Relaxed structures: Fm-3m MgO(100) on R-3m Ca2AsI(10-14)

9 cells of MgO(100) on 2 of Ca2AsI(10-14), with [01-1] along [1-210]; the film is strained by +0.9% and −1.5% in the plane and +0.4% along its normal. The learned potential PET-MAD placed the film on the substrate, for up to three pairs of terminations. DFT then relaxed up to 6 Å on each side of the interface, with the rest of the substrate held and the rest of the film rigid, and the same atoms of each slab alone.

The interface (12 As, 24 Ca, 12 I, 81 Mg and 81 O atoms), relaxed in r2SCAN+rVV10:
210
Lattice="8.7439 0 0 0 8.961 0 0 0 50.4" pbc="T T F"
I 2.186 2.826 7.437
I 6.558 2.826 7.437
Ca 4.368 5.431 7.472
Ca 8.74 5.431 7.472
As 2.182 7.234 7.501
As 6.554 7.234 7.501
Ca 4.366 0.179 7.749
Ca 8.738 0.179 7.749
Ca 2.181 7.485 10.411
Ca 6.553 7.485 10.411
As 4.37 0.432 10.633
As 8.742 0.432 10.633
I 0 4.909 10.678
I 4.372 4.909 10.678
Ca 2.186 2.34 10.832
Ca 6.558 2.34 10.832
Ca 0 0.659 13.519
Ca 4.372 0.659 13.519
As 2.186 2.562 13.749
As 6.558 2.562 13.749
I 2.186 7.042 13.749
I 6.558 7.042 13.749
Ca 0 4.465 13.979
Ca 4.372 4.465 13.979
Ca 2.186 2.792 16.648
Ca 6.558 2.792 16.648
I 0 0.214 16.877
I 4.372 0.214 16.877
As 0 4.695 16.877
As 4.372 4.695 16.877
Ca 2.186 6.598 17.107
Ca 6.558 6.598 17.107
Ca 0.002 4.918 19.76
Ca 4.374 4.91 19.773
I 2.188 2.333 19.991
I 6.561 2.333 19.991
As 2.196 6.83 19.994
As 6.552 6.831 19.994
Ca 0.003 8.733 20.167
Ca 4.374 8.753 20.269
Ca 2.192 7.071 22.865
Ca 6.56 7.071 22.864
I 0.004 4.422 23.016
I 4.375 4.395 23.038
As 0.004 8.924 23.021
As 4.376 0.017 23.229
Ca 2.087 1.82 23.433
Ca 6.665 1.82 23.434
Mg 0.008 0.121 25.802
O 1.532 1.741 25.834
O 7.228 1.74 25.835
Mg 2.991 0.14 26.085
Mg 5.77 0.14 26.087
Mg 0.008 3.216 26.116
O 1.499 7.608 26.09
O 7.262 7.608 26.091
O 4.38 1.725 26.225
O 1.486 4.672 26.193
O 7.274 4.672 26.193
Mg 0.008 6.146 26.175
Mg 2.96 3.217 26.268
Mg 5.801 3.217 26.269
O 4.38 4.677 26.298
Mg 2.946 6.142 26.284
Mg 5.815 6.142 26.285
O 4.38 7.594 26.28
O 0.008 0.207 28.185
O 0.008 3.136 28.218
Mg 1.455 7.674 28.233
Mg 7.305 7.674 28.233
O 2.903 0.196 28.251
O 5.857 0.196 28.252
Mg 1.458 1.657 28.257
Mg 4.38 1.664 28.279
Mg 7.302 1.657 28.257
O 2.901 3.157 28.307
O 5.86 3.157 28.307
Mg 1.457 4.667 28.289
Mg 4.38 4.671 28.343
Mg 7.304 4.667 28.289
O 0.009 6.168 28.27
O 2.908 6.16 28.332
O 5.853 6.16 28.333
Mg 4.38 7.66 28.305
Mg 0.008 0.183 30.378
Mg 2.916 0.185 30.381
Mg 5.845 0.185 30.381
O 1.458 1.673 30.375
O 4.38 1.672 30.382
O 7.303 1.673 30.375
Mg 0.008 3.163 30.384
Mg 2.917 3.163 30.39
Mg 5.844 3.163 30.39
O 1.455 4.658 30.383
O 4.38 4.66 30.398
O 7.306 4.658 30.383
Mg 0.009 6.168 30.378
Mg 2.913 6.165 30.391
Mg 5.848 6.165 30.391
O 1.458 7.663 30.375
O 4.38 7.662 30.387
O 7.303 7.663 30.375
O 0.008 0.184 32.488
O 2.923 0.184 32.488
O 5.838 0.184 32.488
Mg 1.466 1.678 32.488
Mg 4.38 1.678 32.488
Mg 7.295 1.678 32.488
O 0.008 3.171 32.488
O 2.923 3.171 32.488
O 5.838 3.171 32.488
Mg 1.466 4.665 32.488
Mg 4.38 4.665 32.488
Mg 7.295 4.665 32.488
O 0.008 6.158 32.488
O 2.923 6.158 32.488
O 5.838 6.158 32.488
Mg 1.466 7.652 32.488
Mg 4.38 7.652 32.488
Mg 7.295 7.652 32.488
Mg 0.008 0.184 34.588
Mg 2.923 0.184 34.588
Mg 5.838 0.184 34.588
O 1.466 1.678 34.588
O 4.38 1.678 34.588
O 7.295 1.678 34.588
Mg 0.008 3.171 34.588
Mg 2.923 3.171 34.588
Mg 5.838 3.171 34.588
O 1.466 4.665 34.588
O 4.38 4.665 34.588
O 7.295 4.665 34.588
Mg 0.008 6.158 34.588
Mg 2.923 6.158 34.588
Mg 5.838 6.158 34.588
O 1.466 7.652 34.588
O 4.38 7.652 34.588
O 7.295 7.652 34.588
O 0.008 0.184 36.688
O 2.923 0.184 36.688
O 5.838 0.184 36.688
Mg 1.466 1.678 36.688
Mg 4.38 1.678 36.688
Mg 7.295 1.678 36.688
O 0.008 3.171 36.688
O 2.923 3.171 36.688
O 5.838 3.171 36.688
Mg 1.466 4.665 36.688
Mg 4.38 4.665 36.688
Mg 7.295 4.665 36.688
O 0.008 6.158 36.688
O 2.923 6.158 36.688
O 5.838 6.158 36.688
Mg 1.466 7.652 36.688
Mg 4.38 7.652 36.688
Mg 7.295 7.652 36.688
Mg 0.007 0.184 38.791
Mg 2.921 0.184 38.791
Mg 5.836 0.184 38.791
O 1.464 1.677 38.774
O 4.379 1.677 38.774
O 7.293 1.677 38.774
Mg 0.007 3.171 38.791
Mg 2.921 3.171 38.791
Mg 5.836 3.171 38.791
O 1.464 4.664 38.774
O 4.379 4.664 38.774
O 7.293 4.664 38.774
Mg 0.007 6.158 38.791
Mg 2.921 6.158 38.791
Mg 5.836 6.158 38.791
O 1.464 7.651 38.774
O 4.379 7.651 38.774
O 7.293 7.651 38.774
O 0.005 0.184 40.869
O 2.92 0.184 40.869
O 5.835 0.184 40.869
Mg 1.463 1.677 40.888
Mg 4.378 1.677 40.888
Mg 7.293 1.677 40.888
O 0.005 3.171 40.869
O 2.92 3.171 40.869
O 5.835 3.171 40.869
Mg 1.463 4.665 40.888
Mg 4.378 4.665 40.888
Mg 7.293 4.665 40.888
O 0.005 6.158 40.869
O 2.92 6.158 40.869
O 5.835 6.158 40.869
Mg 1.463 7.651 40.888
Mg 4.378 7.651 40.888
Mg 7.293 7.651 40.888
Mg 0.006 0.184 42.979
Mg 2.92 0.184 42.979
Mg 5.835 0.184 42.979
O 1.463 1.677 42.994
O 4.378 1.677 42.994
O 7.293 1.677 42.994
Mg 0.006 3.171 42.979
Mg 2.92 3.171 42.979
Mg 5.835 3.171 42.979
O 1.463 4.664 42.994
O 4.378 4.664 42.994
O 7.293 4.664 42.994
Mg 0.006 6.158 42.979
Mg 2.92 6.158 42.979
Mg 5.835 6.158 42.979
O 1.463 7.651 42.994
O 4.378 7.651 42.994
O 7.293 7.651 42.994

The strained slab of Fm-3m MgO(100) alone (81 Mg and 81 O atoms), relaxed in r2SCAN+rVV10:
162
Lattice="8.7439 0 0 0 8.961 0 0 0 30.24" pbc="T T F"
Mg 0.011 0.183 6.725
Mg 2.926 0.183 6.725
Mg 5.841 0.183 6.725
O 1.469 1.677 6.684
O 4.383 1.677 6.684
O 7.298 1.677 6.684
Mg 0.011 3.171 6.725
Mg 2.926 3.171 6.725
Mg 5.841 3.171 6.725
O 1.469 4.664 6.684
O 4.383 4.664 6.684
O 7.298 4.664 6.684
Mg 0.011 6.157 6.725
Mg 2.926 6.157 6.725
Mg 5.841 6.157 6.725
O 1.469 7.651 6.684
O 4.383 7.651 6.684
O 7.298 7.651 6.684
O 0.012 0.183 8.815
O 2.926 0.183 8.815
O 5.841 0.183 8.815
Mg 1.469 1.677 8.808
Mg 4.383 1.677 8.808
Mg 7.298 1.677 8.808
O 0.012 3.171 8.815
O 2.926 3.171 8.815
O 5.841 3.171 8.815
Mg 1.469 4.664 8.808
Mg 4.383 4.664 8.808
Mg 7.298 4.664 8.808
O 0.012 6.157 8.815
O 2.926 6.157 8.815
O 5.841 6.157 8.815
Mg 1.469 7.651 8.808
Mg 4.383 7.651 8.808
Mg 7.298 7.651 8.808
Mg 0.012 0.183 10.916
Mg 2.926 0.183 10.916
Mg 5.841 0.183 10.916
O 1.469 1.677 10.916
O 4.384 1.677 10.916
O 7.298 1.677 10.916
Mg 0.012 3.171 10.916
Mg 2.926 3.171 10.916
Mg 5.841 3.171 10.916
O 1.469 4.664 10.916
O 4.384 4.664 10.916
O 7.298 4.664 10.916
Mg 0.012 6.157 10.916
Mg 2.926 6.157 10.916
Mg 5.841 6.157 10.916
O 1.469 7.651 10.916
O 4.384 7.651 10.916
O 7.298 7.651 10.916
O 0.012 0.183 13.02
O 2.927 0.183 13.02
O 5.841 0.183 13.02
Mg 1.469 1.677 13.02
Mg 4.384 1.677 13.02
Mg 7.298 1.677 13.02
O 0.012 3.171 13.02
O 2.927 3.171 13.02
O 5.841 3.171 13.02
Mg 1.469 4.664 13.02
Mg 4.384 4.664 13.02
Mg 7.298 4.664 13.02
O 0.012 6.157 13.02
O 2.927 6.157 13.02
O 5.841 6.157 13.02
Mg 1.469 7.651 13.02
Mg 4.384 7.651 13.02
Mg 7.298 7.651 13.02
Mg 0.012 0.183 15.12
Mg 2.927 0.183 15.12
Mg 5.841 0.183 15.12
O 1.469 1.677 15.12
O 4.384 1.677 15.12
O 7.298 1.677 15.12
Mg 0.012 3.171 15.12
Mg 2.927 3.171 15.12
Mg 5.841 3.171 15.12
O 1.469 4.664 15.12
O 4.384 4.664 15.12
O 7.298 4.664 15.12
Mg 0.012 6.157 15.12
Mg 2.927 6.157 15.12
Mg 5.841 6.157 15.12
O 1.469 7.651 15.12
O 4.384 7.651 15.12
O 7.298 7.651 15.12
O 0.012 0.183 17.22
O 2.927 0.183 17.22
O 5.841 0.183 17.22
Mg 1.469 1.677 17.22
Mg 4.384 1.677 17.22
Mg 7.298 1.677 17.22
O 0.012 3.171 17.22
O 2.927 3.171 17.22
O 5.841 3.171 17.22
Mg 1.469 4.664 17.22
Mg 4.384 4.664 17.22
Mg 7.298 4.664 17.22
O 0.012 6.157 17.22
O 2.927 6.157 17.22
O 5.841 6.157 17.22
Mg 1.469 7.651 17.22
Mg 4.384 7.651 17.22
Mg 7.298 7.651 17.22
Mg 0.01 0.183 19.323
Mg 2.925 0.183 19.323
Mg 5.839 0.183 19.323
O 1.467 1.677 19.306
O 4.382 1.677 19.306
O 7.297 1.677 19.306
Mg 0.01 3.17 19.323
Mg 2.925 3.17 19.323
Mg 5.839 3.17 19.323
O 1.467 4.664 19.306
O 4.382 4.664 19.306
O 7.297 4.664 19.306
Mg 0.01 6.157 19.323
Mg 2.925 6.157 19.323
Mg 5.839 6.157 19.323
O 1.467 7.651 19.306
O 4.382 7.651 19.306
O 7.297 7.651 19.306
O 0.009 0.183 21.401
O 2.924 0.183 21.401
O 5.838 0.183 21.401
Mg 1.467 1.677 21.42
Mg 4.381 1.677 21.42
Mg 7.296 1.677 21.42
O 0.009 3.17 21.401
O 2.924 3.17 21.401
O 5.838 3.17 21.401
Mg 1.467 4.664 21.42
Mg 4.381 4.664 21.42
Mg 7.296 4.664 21.42
O 0.009 6.157 21.401
O 2.924 6.157 21.401
O 5.838 6.157 21.401
Mg 1.467 7.651 21.42
Mg 4.381 7.651 21.42
Mg 7.296 7.651 21.42
Mg 0.009 0.183 23.511
Mg 2.924 0.183 23.511
Mg 5.838 0.183 23.511
O 1.467 1.677 23.526
O 4.381 1.677 23.526
O 7.296 1.677 23.526
Mg 0.009 3.17 23.511
Mg 2.924 3.17 23.511
Mg 5.838 3.17 23.511
O 1.467 4.664 23.526
O 4.381 4.664 23.526
O 7.296 4.664 23.526
Mg 0.009 6.157 23.511
Mg 2.924 6.157 23.511
Mg 5.838 6.157 23.511
O 1.467 7.651 23.526
O 4.381 7.651 23.526
O 7.296 7.651 23.526
